Relaxed structures from a DFT study of Ru(tmm) adsorbed on Ru(0001) precovered with 11.8 O per nm²

They can include metastable forms and reference structures, such as a clean host or a free molecule. Learned potentials proposed many of the starting structures, and made any amorphous part.

A slab (C4H6O12Ru65), relaxed in rev-vdW-DF2 with the first 32 atoms held:
87
Lattice="10.8425 0 0 -5.4212 9.3898 0 0 0 25" pbc="T T F"
Ru 0 1.565 6
Ru 2.711 1.565 6
Ru 5.421 1.565 6
Ru 8.132 1.565 6
Ru -1.355 3.912 6
Ru 1.355 3.912 6
Ru 4.066 3.912 6
Ru 6.777 3.912 6
Ru -2.711 6.26 6
Ru 0 6.26 6
Ru 2.711 6.26 6
Ru 5.421 6.26 6
Ru -4.066 8.607 6
Ru -1.355 8.607 6
Ru 1.355 8.607 6
Ru 4.066 8.607 6
Ru 1.355 0.783 8.138
Ru 4.066 0.783 8.138
Ru 6.777 0.783 8.138
Ru 9.487 0.783 8.138
Ru 0 3.13 8.138
Ru 2.711 3.13 8.138
Ru 5.421 3.13 8.138
Ru 8.132 3.13 8.138
Ru -1.355 5.477 8.138
Ru 1.355 5.477 8.138
Ru 4.066 5.477 8.138
Ru 6.777 5.477 8.138
Ru -2.711 7.825 8.138
Ru 0 7.825 8.138
Ru 2.711 7.825 8.138
Ru 5.421 7.825 8.138
Ru -1.345 3.907 10.249
Ru 4.082 3.895 10.248
Ru -4.043 8.602 10.248
Ru 1.362 8.603 10.239
Ru -0.014 1.58 10.251
Ru 2.705 1.568 10.297
Ru 5.418 1.581 10.251
Ru 8.13 1.566 10.313
Ru 1.335 3.917 10.251
Ru 6.757 3.923 10.268
Ru -2.73 6.272 10.268
Ru -0.001 6.261 10.313
Ru 2.696 6.271 10.264
Ru 5.431 6.254 10.31
Ru -1.37 8.602 10.251
Ru 4.049 8.615 10.264
Ru 1.37 0.816 12.399
Ru 4.047 0.793 12.42
Ru 6.807 0.781 12.431
Ru 9.458 0.803 12.44
Ru 2.69 3.101 12.399
Ru 8.126 3.114 12.421
Ru -1.345 5.491 12.421
Ru 1.323 5.493 12.44
Ru 4.086 5.474 12.428
Ru 0.017 7.8 12.431
Ru 2.684 7.84 12.436
Ru 5.434 7.81 12.427
Ru -0.009 3.135 12.457
Ru 5.426 3.109 12.456
Ru -2.69 7.831 12.456
Ru 6.719 5.511 12.551
O 4.02 3.855 13.631
O -4.038 8.677 13.631
O 5.426 1.541 13.657
O -0.013 1.561 13.656
O -1.367 3.92 13.664
O 1.353 3.926 13.656
O 6.797 3.868 13.685
O -2.661 6.265 13.684
O 2.786 6.285 13.719
O 4.082 8.531 13.718
O -1.332 8.616 13.657
O 1.357 8.606 13.683
Ru 4.771 6.637 14.693
H 6.046 4.438 15.785
H -3.526 6.625 15.779
C 5.16 5.011 16.066
C 6.38 7.112 16.06
H 4.269 4.426 16.301
H -4.395 8.177 16.291
C 5.313 6.328 16.63
C 4.07 7.051 16.696
H 3.143 6.515 16.913
H 4.077 8.122 16.909

A slab (C4H6O12Ru65), relaxed in rev-vdW-DF2 with the first 32 atoms held:
87
Lattice="10.8425 0 0 -5.4212 9.3898 0 0 0 25" pbc="T T F"
Ru 0 1.565 6
Ru 2.711 1.565 6
Ru 5.421 1.565 6
Ru 8.132 1.565 6
Ru -1.355 3.912 6
Ru 1.355 3.912 6
Ru 4.066 3.912 6
Ru 6.777 3.912 6
Ru -2.711 6.26 6
Ru 0 6.26 6
Ru 2.711 6.26 6
Ru 5.421 6.26 6
Ru -4.066 8.607 6
Ru -1.355 8.607 6
Ru 1.355 8.607 6
Ru 4.066 8.607 6
Ru 1.355 0.783 8.138
Ru 4.066 0.783 8.138
Ru 6.777 0.783 8.138
Ru 9.487 0.783 8.138
Ru 0 3.13 8.138
Ru 2.711 3.13 8.138
Ru 5.421 3.13 8.138
Ru 8.132 3.13 8.138
Ru -1.355 5.477 8.138
Ru 1.355 5.477 8.138
Ru 4.066 5.477 8.138
Ru 6.777 5.477 8.138
Ru -2.711 7.825 8.138
Ru 0 7.825 8.138
Ru 2.711 7.825 8.138
Ru 5.421 7.825 8.138
Ru 8.155 1.56 10.247
Ru 1.346 3.934 10.249
Ru 6.777 3.936 10.25
Ru 0.011 6.252 10.246
Ru 2.688 6.256 10.244
Ru -0.015 1.557 10.27
Ru 2.723 1.55 10.263
Ru 5.39 1.552 10.272
Ru -1.356 3.919 10.291
Ru 4.035 3.922 10.279
Ru -2.731 6.259 10.272
Ru 5.432 6.256 10.271
Ru -4.067 8.612 10.28
Ru -1.369 8.631 10.266
Ru 1.343 8.589 10.278
Ru 4.062 8.622 10.269
Ru 6.753 0.749 12.339
Ru 5.374 3.126 12.338
Ru -0.038 3.138 12.42
Ru 2.738 3.132 12.404
Ru 8.148 3.138 12.37
Ru -1.364 5.444 12.421
Ru 4.06 5.45 12.409
Ru 0.016 7.849 12.409
Ru 2.681 7.838 12.412
Ru 1.349 0.775 12.518
Ru 4.168 0.845 12.521
Ru 9.459 0.797 12.474
Ru 6.774 5.449 12.469
Ru 1.347 5.482 12.457
Ru -2.723 7.821 12.517
Ru 5.419 7.824 12.514
O 1.358 3.898 13.64
O -0.057 1.631 13.698
O 2.764 1.615 13.681
O 7.977 1.591 13.696
O 6.722 3.763 13.687
O -2.682 6.175 13.696
O 5.391 6.179 13.679
O -0.013 6.273 13.652
O 2.713 6.261 13.652
O -1.29 8.63 13.679
O 3.983 8.62 13.68
O -4.069 8.607 13.752
Ru 6.006 1.912 14.583
H 3.48 1.909 15.752
H -0.67 9.109 15.755
C 5.644 0.3 15.993
C 4.425 2.398 15.991
H 4.37 3.468 16.208
H 1.125 9.113 16.21
C 5.507 1.623 16.545
C 6.746 2.344 16.584
H 7.68 1.812 16.776
H 6.745 3.419 16.776

A slab (C4H6O12Ru65), relaxed in rev-vdW-DF2 with the first 32 atoms held:
87
Lattice="10.8425 0 0 -5.4212 9.3898 0 0 0 25" pbc="T T F"
Ru 0 1.565 6
Ru 2.711 1.565 6
Ru 5.421 1.565 6
Ru 8.132 1.565 6
Ru -1.355 3.912 6
Ru 1.355 3.912 6
Ru 4.066 3.912 6
Ru 6.777 3.912 6
Ru -2.711 6.26 6
Ru 0 6.26 6
Ru 2.711 6.26 6
Ru 5.421 6.26 6
Ru -4.066 8.607 6
Ru -1.355 8.607 6
Ru 1.355 8.607 6
Ru 4.066 8.607 6
Ru 1.355 0.783 8.138
Ru 4.066 0.783 8.138
Ru 6.777 0.783 8.138
Ru 9.487 0.783 8.138
Ru 0 3.13 8.138
Ru 2.711 3.13 8.138
Ru 5.421 3.13 8.138
Ru 8.132 3.13 8.138
Ru -1.355 5.477 8.138
Ru 1.355 5.477 8.138
Ru 4.066 5.477 8.138
Ru 6.777 5.477 8.138
Ru -2.711 7.825 8.138
Ru 0 7.825 8.138
Ru 2.711 7.825 8.138
Ru 5.421 7.825 8.138
Ru 1.336 3.908 10.25
Ru 0.001 1.589 10.266
Ru 2.705 1.566 10.308
Ru 5.414 1.584 10.256
Ru 8.123 1.57 10.301
Ru -1.339 3.906 10.251
Ru 4.079 3.905 10.255
Ru 6.756 3.909 10.255
Ru -2.716 6.277 10.255
Ru -0.008 6.264 10.314
Ru 2.705 6.278 10.25
Ru 5.418 6.264 10.309
Ru -4.052 8.599 10.258
Ru -1.373 8.604 10.255
Ru 1.369 8.596 10.251
Ru 4.046 8.594 10.266
Ru 1.384 0.789 12.416
Ru 4.045 0.798 12.43
Ru 6.793 0.79 12.418
Ru 9.432 0.814 12.432
Ru 2.708 3.109 12.427
Ru 8.134 3.111 12.418
Ru -1.34 5.486 12.427
Ru 1.334 5.489 12.43
Ru 4.083 5.49 12.427
Ru 6.753 5.488 12.429
Ru 0 7.807 12.427
Ru 5.431 7.796 12.416
Ru 5.416 3.133 12.462
Ru 0.002 3.151 12.451
Ru -2.709 7.824 12.459
Ru 2.694 7.813 12.451
O 0.031 1.555 13.719
O 5.423 1.552 13.66
O -1.357 3.915 13.669
O 1.363 3.919 13.664
O 4.056 3.918 13.665
O 6.788 3.918 13.66
O 2.708 6.25 13.663
O -2.707 6.252 13.659
O -4.075 8.613 13.659
O -1.347 8.608 13.659
O 1.351 8.607 13.669
O 4.09 8.584 13.721
Ru 9.654 0.682 15.149
H 6.975 1.19 15.578
H 7.917 2.781 15.588
C 7.902 1.714 15.818
H -0.764 2.936 16.705
H 2.455 8.599 16.679
C 8.747 1.208 16.877
C -0.816 1.865 16.912
C 3.367 9.159 16.898
H -0.01 1.456 17.525
H 4.109 8.644 17.512

A slab (C4H6O12Ru65), relaxed in rev-vdW-DF2 with the first 32 atoms held:
87
Lattice="10.8425 0 0 -5.4212 9.3898 0 0 0 25" pbc="T T F"
Ru 0 1.565 6
Ru 2.711 1.565 6
Ru 5.421 1.565 6
Ru 8.132 1.565 6
Ru -1.355 3.912 6
Ru 1.355 3.912 6
Ru 4.066 3.912 6
Ru 6.777 3.912 6
Ru -2.711 6.26 6
Ru 0 6.26 6
Ru 2.711 6.26 6
Ru 5.421 6.26 6
Ru -4.066 8.607 6
Ru -1.355 8.607 6
Ru 1.355 8.607 6
Ru 4.066 8.607 6
Ru 1.355 0.783 8.138
Ru 4.066 0.783 8.138
Ru 6.777 0.783 8.138
Ru 9.487 0.783 8.138
Ru 0 3.13 8.138
Ru 2.711 3.13 8.138
Ru 5.421 3.13 8.138
Ru 8.132 3.13 8.138
Ru -1.355 5.477 8.138
Ru 1.355 5.477 8.138
Ru 4.066 5.477 8.138
Ru 6.777 5.477 8.138
Ru -2.711 7.825 8.138
Ru 0 7.825 8.138
Ru 2.711 7.825 8.138
Ru 5.421 7.825 8.138
Ru 5.436 1.575 10.248
Ru -0.014 6.256 10.241
Ru 0.012 1.548 10.261
Ru 2.688 1.562 10.257
Ru 8.121 1.571 10.283
Ru -1.372 3.925 10.263
Ru 1.325 3.932 10.252
Ru 4.071 3.924 10.278
Ru 6.768 3.919 10.261
Ru -2.713 6.252 10.268
Ru 2.704 6.26 10.252
Ru 5.421 6.262 10.271
Ru -4.07 8.632 10.263
Ru -1.372 8.586 10.279
Ru 1.354 8.612 10.256
Ru 4.065 8.613 10.289
Ru 4.055 0.762 12.312
Ru 2.685 3.166 12.305
Ru 0.032 3.14 12.386
Ru 1.376 5.426 12.407
Ru 4.037 5.43 12.416
Ru -0.023 7.841 12.417
Ru -2.686 7.862 12.416
Ru 6.743 0.746 12.455
Ru 1.455 0.837 12.499
Ru 9.494 0.779 12.507
Ru 5.345 3.132 12.451
Ru 8.102 3.12 12.492
Ru -1.34 5.49 12.458
Ru 6.746 5.455 12.479
Ru 2.707 7.811 12.536
Ru 5.426 7.84 12.51
O 0.034 6.255 13.644
O 0.078 1.627 13.676
O 8.09 1.55 13.682
O -1.289 3.912 13.657
O 6.691 3.884 13.696
O 2.704 6.125 13.693
O 5.37 6.204 13.677
O -2.691 6.311 13.656
O 1.258 8.605 13.709
O 4.079 8.612 13.739
O -3.966 8.651 13.703
O 5.141 1.575 13.799
Ru 3.328 2.037 14.489
H 0.904 3.324 15.24
C 1.95 3.461 15.518
H 2.329 4.484 15.501
H 1.132 0.931 15.792
C 2.166 1.133 16.074
C 2.581 2.484 16.354
H 2.721 0.298 16.511
C 4.005 2.659 16.455
H 4.426 3.666 16.459
H 4.615 1.875 16.909
